Relaxed structures from a DFT study of the Rh adatom on Al-terminated CsCl-type RhAl(210)

They can include metastable forms and reference structures, such as a clean host or a free molecule. Learned potentials proposed many of the starting structures, and made any amorphous part.

A slab (Al42Rh43), relaxed in r2SCAN with the first 36 atoms held:
85
Lattice="8.9356 -6.6602 0 8.9356 6.6602 0 0 0 24" pbc="T T F"
Rh 5.957 -3.996 6.5
Rh 8.936 -3.996 6.5
Rh 11.914 -3.996 6.5
Rh 5.957 2.664 6.5
Rh 8.936 2.664 6.5
Rh 11.914 2.664 6.5
Al 4.468 -1.998 7.166
Al 7.446 -1.998 7.166
Al 10.425 -1.998 7.166
Al 13.403 -1.998 7.166
Al 7.446 4.662 7.166
Al 10.425 4.662 7.166
Rh 0 0 7.832
Rh 2.978 0 7.832
Rh 5.957 0 7.832
Rh 8.936 0 7.832
Rh 11.914 0 7.832
Rh 14.893 0 7.832
Al 7.446 -4.662 8.498
Al 10.425 -4.662 8.498
Al 4.468 1.998 8.498
Al 7.446 1.998 8.498
Al 10.425 1.998 8.498
Al 13.403 1.998 8.498
Rh 5.957 -2.664 9.164
Rh 8.936 -2.664 9.164
Rh 11.914 -2.664 9.164
Rh 5.957 3.996 9.164
Rh 8.936 3.996 9.164
Rh 11.914 3.996 9.164
Al 1.489 -0.666 9.83
Al 4.468 -0.666 9.83
Al 7.446 -0.666 9.83
Al 10.425 -0.666 9.83
Al 13.403 -0.666 9.83
Al 16.382 -0.666 9.83
Rh 8.931 -5.3 10.526
Rh 2.979 1.358 10.525
Rh 5.962 1.36 10.526
Rh 8.94 1.365 10.541
Rh 11.914 1.367 10.541
Rh 14.889 1.365 10.541
Al 4.465 -3.309 11.177
Al 7.437 -3.306 11.172
Al 10.413 -3.304 11.155
Al 13.415 -3.304 11.155
Al 7.455 3.355 11.172
Al 10.428 3.351 11.177
Rh 2.979 -1.328 11.806
Rh 5.95 -1.317 11.807
Rh 8.932 -1.319 11.808
Rh 11.914 -1.319 11.803
Rh 14.896 -1.319 11.808
Rh 8.942 5.343 11.806
Al 1.488 0.708 12.491
Al 4.469 0.708 12.491
Al 7.444 0.691 12.487
Al 10.432 0.678 12.498
Al 13.397 0.678 12.498
Al 16.385 0.691 12.487
Rh 11.914 -3.922 13.106
Rh 5.941 -3.882 13.238
Rh 8.907 -3.887 13.2
Rh 5.986 2.773 13.2
Rh 8.952 2.779 13.238
Rh 11.914 2.762 13.246
Al 10.383 -1.961 13.924
Al 13.445 -1.961 13.923
Al 4.464 -1.914 13.929
Al 7.412 -1.914 13.925
Al 7.481 4.746 13.925
Al 10.428 4.746 13.929
Rh 8.968 -6.585 14.394
Rh 8.919 0.029 14.391
Rh 11.914 0.001 14.436
Rh 14.909 0.029 14.391
Rh 2.978 0.052 14.377
Rh 5.925 0.076 14.394
Al 7.452 -4.812 15.036
Al 7.441 1.849 15.036
Al 10.427 1.822 15.046
Al 13.402 1.822 15.046
Al 10.475 -4.697 15.112
Al 4.418 1.963 15.112
Rh 11.914 -2.787 15.658

A slab (Al42Rh43), relaxed in r2SCAN with the first 36 atoms held:
85
Lattice="8.9356 -6.6602 0 8.9356 6.6602 0 0 0 24" pbc="T T F"
Rh 5.957 -3.996 6.5
Rh 8.936 -3.996 6.5
Rh 11.914 -3.996 6.5
Rh 5.957 2.664 6.5
Rh 8.936 2.664 6.5
Rh 11.914 2.664 6.5
Al 4.468 -1.998 7.166
Al 7.446 -1.998 7.166
Al 10.425 -1.998 7.166
Al 13.403 -1.998 7.166
Al 7.446 4.662 7.166
Al 10.425 4.662 7.166
Rh 0 0 7.832
Rh 2.978 0 7.832
Rh 5.957 0 7.832
Rh 8.936 0 7.832
Rh 11.914 0 7.832
Rh 14.893 0 7.832
Al 7.446 -4.662 8.498
Al 10.425 -4.662 8.498
Al 4.468 1.998 8.498
Al 7.446 1.998 8.498
Al 10.425 1.998 8.498
Al 13.403 1.998 8.498
Rh 5.957 -2.664 9.164
Rh 8.936 -2.664 9.164
Rh 11.914 -2.664 9.164
Rh 5.957 3.996 9.164
Rh 8.936 3.996 9.164
Rh 11.914 3.996 9.164
Al 1.489 -0.666 9.83
Al 4.468 -0.666 9.83
Al 7.446 -0.666 9.83
Al 10.425 -0.666 9.83
Al 13.403 -0.666 9.83
Al 16.382 -0.666 9.83
Rh 8.936 -5.302 10.523
Rh 2.977 1.366 10.541
Rh 5.954 1.367 10.538
Rh 8.936 1.371 10.531
Rh 11.917 1.367 10.538
Rh 14.894 1.366 10.541
Al 4.474 -3.307 11.182
Al 7.446 -3.311 11.176
Al 10.425 -3.311 11.176
Al 13.397 -3.307 11.182
Al 7.446 3.358 11.167
Al 10.425 3.358 11.167
Rh 2.977 -1.317 11.801
Rh 5.958 -1.322 11.807
Rh 8.936 -1.312 11.793
Rh 11.913 -1.322 11.806
Rh 14.894 -1.317 11.801
Rh 8.936 5.341 11.784
Al 1.481 0.704 12.512
Al 4.46 0.694 12.491
Al 7.447 0.695 12.476
Al 10.424 0.695 12.476
Al 13.411 0.694 12.491
Al 16.39 0.704 12.512
Rh 8.936 -3.882 13.194
Rh 5.961 2.783 13.228
Rh 8.936 2.778 13.223
Rh 11.91 2.783 13.228
Rh 5.965 -3.878 13.263
Rh 11.907 -3.877 13.263
Al 4.462 -1.917 13.922
Al 7.459 -1.936 13.921
Al 10.412 -1.936 13.921
Al 13.409 -1.917 13.922
Al 7.452 4.741 13.899
Al 10.419 4.741 13.899
Rh 2.981 0.048 14.392
Rh 5.971 0.03 14.38
Rh 8.935 0.032 14.374
Rh 11.9 0.03 14.38
Rh 14.891 0.048 14.392
Rh 8.936 6.638 14.377
Al 4.486 1.838 15.037
Al 7.452 1.841 15.036
Al 10.419 1.841 15.036
Al 13.386 1.838 15.038
Al 7.46 -4.728 15.159
Al 10.411 -4.729 15.159
Rh 8.935 -5.552 16.716

A slab (Al42Rh43), relaxed in r2SCAN with the first 36 atoms held:
85
Lattice="8.9356 -6.6602 0 8.9356 6.6602 0 0 0 24" pbc="T T F"
Rh 5.957 -3.996 6.5
Rh 8.936 -3.996 6.5
Rh 11.914 -3.996 6.5
Rh 5.957 2.664 6.5
Rh 8.936 2.664 6.5
Rh 11.914 2.664 6.5
Al 4.468 -1.998 7.166
Al 7.446 -1.998 7.166
Al 10.425 -1.998 7.166
Al 13.403 -1.998 7.166
Al 7.446 4.662 7.166
Al 10.425 4.662 7.166
Rh 0 0 7.832
Rh 2.978 0 7.832
Rh 5.957 0 7.832
Rh 8.936 0 7.832
Rh 11.914 0 7.832
Rh 14.893 0 7.832
Al 7.446 -4.662 8.498
Al 10.425 -4.662 8.498
Al 4.468 1.998 8.498
Al 7.446 1.998 8.498
Al 10.425 1.998 8.498
Al 13.403 1.998 8.498
Rh 5.957 -2.664 9.164
Rh 8.936 -2.664 9.164
Rh 11.914 -2.664 9.164
Rh 5.957 3.996 9.164
Rh 8.936 3.996 9.164
Rh 11.914 3.996 9.164
Al 1.489 -0.666 9.83
Al 4.468 -0.666 9.83
Al 7.446 -0.666 9.83
Al 10.425 -0.666 9.83
Al 13.403 -0.666 9.83
Al 16.382 -0.666 9.83
Rh 8.939 -5.295 10.541
Rh 2.978 1.367 10.541
Rh 5.953 1.365 10.541
Rh 8.931 1.36 10.526
Rh 11.914 1.358 10.525
Rh 14.897 1.36 10.525
Al 4.479 -3.304 11.155
Al 7.455 -3.305 11.172
Al 10.427 -3.309 11.177
Al 13.4 -3.309 11.177
Al 7.437 3.355 11.172
Al 10.413 3.356 11.155
Rh 2.978 -1.319 11.803
Rh 5.961 -1.319 11.808
Rh 8.942 -1.317 11.806
Rh 11.914 -1.328 11.806
Rh 14.886 -1.317 11.806
Rh 8.932 5.341 11.808
Al 1.496 0.678 12.498
Al 4.461 0.678 12.498
Al 7.449 0.692 12.487
Al 10.423 0.709 12.491
Al 13.404 0.709 12.491
Al 16.379 0.692 12.487
Rh 11.914 2.739 13.106
Rh 5.986 -3.886 13.2
Rh 8.952 -3.881 13.238
Rh 11.914 -3.898 13.246
Rh 5.94 2.779 13.238
Rh 8.906 2.774 13.2
Al 4.508 -1.96 13.923
Al 7.48 -1.914 13.925
Al 10.428 -1.914 13.929
Al 13.399 -1.913 13.929
Al 7.412 4.746 13.925
Al 10.383 4.7 13.924
Rh 8.919 -6.631 14.391
Rh 2.978 0.001 14.436
Rh 5.973 0.029 14.391
Rh 8.967 0.076 14.394
Rh 11.913 0.053 14.377
Rh 14.86 0.076 14.394
Al 7.44 -4.811 15.036
Al 10.426 -4.838 15.046
Al 4.465 1.822 15.046
Al 7.452 1.849 15.036
Al 10.474 1.964 15.112
Al 13.353 1.963 15.113
Rh 11.913 3.873 15.658

A slab (Al42Rh43), relaxed in r2SCAN with the first 36 atoms held:
85
Lattice="8.9356 -6.6602 0 8.9356 6.6602 0 0 0 24" pbc="T T F"
Rh 5.957 -3.996 6.5
Rh 8.936 -3.996 6.5
Rh 11.914 -3.996 6.5
Rh 5.957 2.664 6.5
Rh 8.936 2.664 6.5
Rh 11.914 2.664 6.5
Al 4.468 -1.998 7.166
Al 7.446 -1.998 7.166
Al 10.425 -1.998 7.166
Al 13.403 -1.998 7.166
Al 7.446 4.662 7.166
Al 10.425 4.662 7.166
Rh 0 0 7.832
Rh 2.978 0 7.832
Rh 5.957 0 7.832
Rh 8.936 0 7.832
Rh 11.914 0 7.832
Rh 14.893 0 7.832
Al 7.446 -4.662 8.498
Al 10.425 -4.662 8.498
Al 4.468 1.998 8.498
Al 7.446 1.998 8.498
Al 10.425 1.998 8.498
Al 13.403 1.998 8.498
Rh 5.957 -2.664 9.164
Rh 8.936 -2.664 9.164
Rh 11.914 -2.664 9.164
Rh 5.957 3.996 9.164
Rh 8.936 3.996 9.164
Rh 11.914 3.996 9.164
Al 1.489 -0.666 9.83
Al 4.468 -0.666 9.83
Al 7.446 -0.666 9.83
Al 10.425 -0.666 9.83
Al 13.403 -0.666 9.83
Al 16.382 -0.666 9.83
Rh 8.937 -5.294 10.541
Rh 2.978 1.358 10.523
Rh 5.956 1.366 10.541
Rh 8.933 1.367 10.538
Rh 11.914 1.371 10.531
Rh 14.895 1.367 10.538
Al 4.468 -3.303 11.167
Al 7.453 -3.307 11.182
Al 10.425 -3.312 11.176
Al 13.403 -3.312 11.176
Al 7.44 3.353 11.182
Al 10.425 3.357 11.167
Rh 2.978 -1.319 11.784
Rh 5.956 -1.317 11.801
Rh 8.936 -1.322 11.806
Rh 11.914 -1.312 11.793
Rh 14.892 -1.322 11.806
Rh 8.937 5.343 11.801
Al 1.498 0.704 12.512
Al 4.46 0.704 12.512
Al 7.439 0.694 12.491
Al 10.426 0.695 12.476
Al 13.402 0.695 12.476
Al 16.39 0.694 12.491
Rh 5.953 -3.877 13.228
Rh 11.914 -3.882 13.194
Rh 8.94 2.783 13.228
Rh 11.914 2.778 13.223
Rh 8.943 -3.878 13.263
Rh 5.949 2.783 13.263
Al 4.462 -1.92 13.899
Al 7.441 -1.917 13.922
Al 10.437 -1.936 13.921
Al 13.391 -1.936 13.921
Al 7.453 4.744 13.922
Al 10.431 4.741 13.899
Rh 8.934 -6.612 14.392
Rh 2.978 -0.022 14.377
Rh 5.959 0.047 14.392
Rh 8.95 0.03 14.38
Rh 11.914 0.032 14.374
Rh 14.879 0.03 14.38
Al 7.429 -4.822 15.038
Al 7.464 1.839 15.037
Al 10.43 1.841 15.036
Al 13.398 1.841 15.036
Al 10.438 -4.729 15.159
Al 4.454 1.931 15.159
Rh 2.979 1.108 16.716

A slab (Al42Rh43), relaxed in r2SCAN with the first 36 atoms held:
85
Lattice="8.9356 -6.6602 0 8.9356 6.6602 0 0 0 24" pbc="T T F"
Rh 5.957 -3.996 6.5
Rh 8.936 -3.996 6.5
Rh 11.914 -3.996 6.5
Rh 5.957 2.664 6.5
Rh 8.936 2.664 6.5
Rh 11.914 2.664 6.5
Al 4.468 -1.998 7.166
Al 7.446 -1.998 7.166
Al 10.425 -1.998 7.166
Al 13.403 -1.998 7.166
Al 7.446 4.662 7.166
Al 10.425 4.662 7.166
Rh 0 0 7.832
Rh 2.978 0 7.832
Rh 5.957 0 7.832
Rh 8.936 0 7.832
Rh 11.914 0 7.832
Rh 14.893 0 7.832
Al 7.446 -4.662 8.498
Al 10.425 -4.662 8.498
Al 4.468 1.998 8.498
Al 7.446 1.998 8.498
Al 10.425 1.998 8.498
Al 13.403 1.998 8.498
Rh 5.957 -2.664 9.164
Rh 8.936 -2.664 9.164
Rh 11.914 -2.664 9.164
Rh 5.957 3.996 9.164
Rh 8.936 3.996 9.164
Rh 11.914 3.996 9.164
Al 1.489 -0.666 9.83
Al 4.468 -0.666 9.83
Al 7.446 -0.666 9.83
Al 10.425 -0.666 9.83
Al 13.403 -0.666 9.83
Al 16.382 -0.666 9.83
Rh 8.936 -5.293 10.541
Rh 2.975 1.365 10.541
Rh 5.953 1.36 10.526
Rh 8.936 1.358 10.525
Rh 11.919 1.36 10.526
Rh 14.897 1.365 10.541
Al 4.477 -3.305 11.172
Al 7.449 -3.309 11.177
Al 10.422 -3.309 11.177
Al 13.395 -3.305 11.172
Al 7.435 3.356 11.155
Al 10.437 3.356 11.155
Rh 2.982 -1.319 11.808
Rh 5.964 -1.317 11.806
Rh 8.936 -1.328 11.806
Rh 11.907 -1.317 11.806
Rh 14.889 -1.319 11.808
Rh 8.936 5.341 11.803
Al 1.483 0.678 12.498
Al 4.471 0.692 12.487
Al 7.445 0.709 12.491
Al 10.426 0.708 12.491
Al 13.401 0.692 12.487
Al 16.389 0.678 12.498
Rh 8.936 2.739 13.106
Rh 5.974 -3.881 13.239
Rh 8.936 -3.898 13.246
Rh 11.897 -3.881 13.238
Rh 5.928 2.774 13.2
Rh 11.943 2.774 13.2
Al 4.502 -1.914 13.925
Al 7.45 -1.913 13.929
Al 10.421 -1.913 13.929
Al 13.369 -1.914 13.925
Al 7.405 4.7 13.923
Al 10.466 4.7 13.923
Rh 0 0.001 14.437
Rh 2.995 0.029 14.391
Rh 14.877 0.029 14.391
Rh 5.989 0.076 14.394
Rh 8.936 0.053 14.377
Rh 11.882 0.076 14.394
Al 7.448 -4.838 15.046
Al 10.423 -4.838 15.046
Al 4.473 1.849 15.036
Al 13.398 1.849 15.036
Al 7.496 1.964 15.112
Al 10.375 1.964 15.112
Rh 8.936 3.874 15.658

A slab (Al42Rh43), relaxed in r2SCAN with the first 36 atoms held:
85
Lattice="8.9356 -6.6602 0 8.9356 6.6602 0 0 0 24" pbc="T T F"
Rh 5.957 -3.996 6.5
Rh 8.936 -3.996 6.5
Rh 11.914 -3.996 6.5
Rh 5.957 2.664 6.5
Rh 8.936 2.664 6.5
Rh 11.914 2.664 6.5
Al 4.468 -1.998 7.166
Al 7.446 -1.998 7.166
Al 10.425 -1.998 7.166
Al 13.403 -1.998 7.166
Al 7.446 4.662 7.166
Al 10.425 4.662 7.166
Rh 0 0 7.832
Rh 2.978 0 7.832
Rh 5.957 0 7.832
Rh 8.936 0 7.832
Rh 11.914 0 7.832
Rh 14.893 0 7.832
Al 7.446 -4.662 8.498
Al 10.425 -4.662 8.498
Al 4.468 1.998 8.498
Al 7.446 1.998 8.498
Al 10.425 1.998 8.498
Al 13.403 1.998 8.498
Rh 5.957 -2.664 9.164
Rh 8.936 -2.664 9.164
Rh 11.914 -2.664 9.164
Rh 5.957 3.996 9.164
Rh 8.936 3.996 9.164
Rh 11.914 3.996 9.164
Al 1.489 -0.666 9.83
Al 4.468 -0.666 9.83
Al 7.446 -0.666 9.83
Al 10.425 -0.666 9.83
Al 13.403 -0.666 9.83
Al 16.382 -0.666 9.83
Rh 8.931 -5.306 10.513
Rh 2.983 1.355 10.513
Rh 5.962 1.366 10.535
Rh 8.935 1.368 10.536
Rh 11.915 1.368 10.536
Rh 14.887 1.366 10.535
Al 4.474 -3.308 11.183
Al 7.444 -3.306 11.175
Al 10.425 -3.303 11.151
Al 13.406 -3.306 11.175
Al 7.44 3.352 11.183
Al 10.425 3.351 11.166
Rh 2.979 -1.321 11.803
Rh 5.953 -1.317 11.807
Rh 8.938 -1.316 11.801
Rh 11.912 -1.316 11.802
Rh 14.897 -1.317 11.807
Rh 8.935 5.339 11.803
Al 1.49 0.74 12.506
Al 4.476 0.712 12.481
Al 7.442 0.687 12.491
Al 10.425 0.672 12.48
Al 13.408 0.687 12.491
Al 16.374 0.712 12.481
Rh 8.938 -3.898 13.142
Rh 11.911 -3.897 13.143
Rh 8.937 2.762 13.226
Rh 11.913 2.762 13.226
Rh 5.958 -3.878 13.263
Rh 5.957 2.783 13.262
Al 4.468 -1.926 13.916
Al 7.446 -1.93 13.912
Al 13.404 -1.93 13.911
Al 7.446 4.734 13.916
Al 10.425 4.687 13.871
Al 10.425 -2.031 14.051
Rh 0.03 -0.019 14.369
Rh 2.948 -0.018 14.37
Rh 8.938 0.008 14.383
Rh 11.912 0.008 14.383
Rh 5.931 0.063 14.399
Rh 14.92 0.064 14.399
Al 7.453 1.827 15.046
Al 10.425 1.821 15.035
Al 13.397 1.827 15.046
Al 7.641 -4.775 15.059
Al 4.276 1.885 15.058
Rh 10.422 -4.508 15.391
Al 1.488 -0.009 16.296
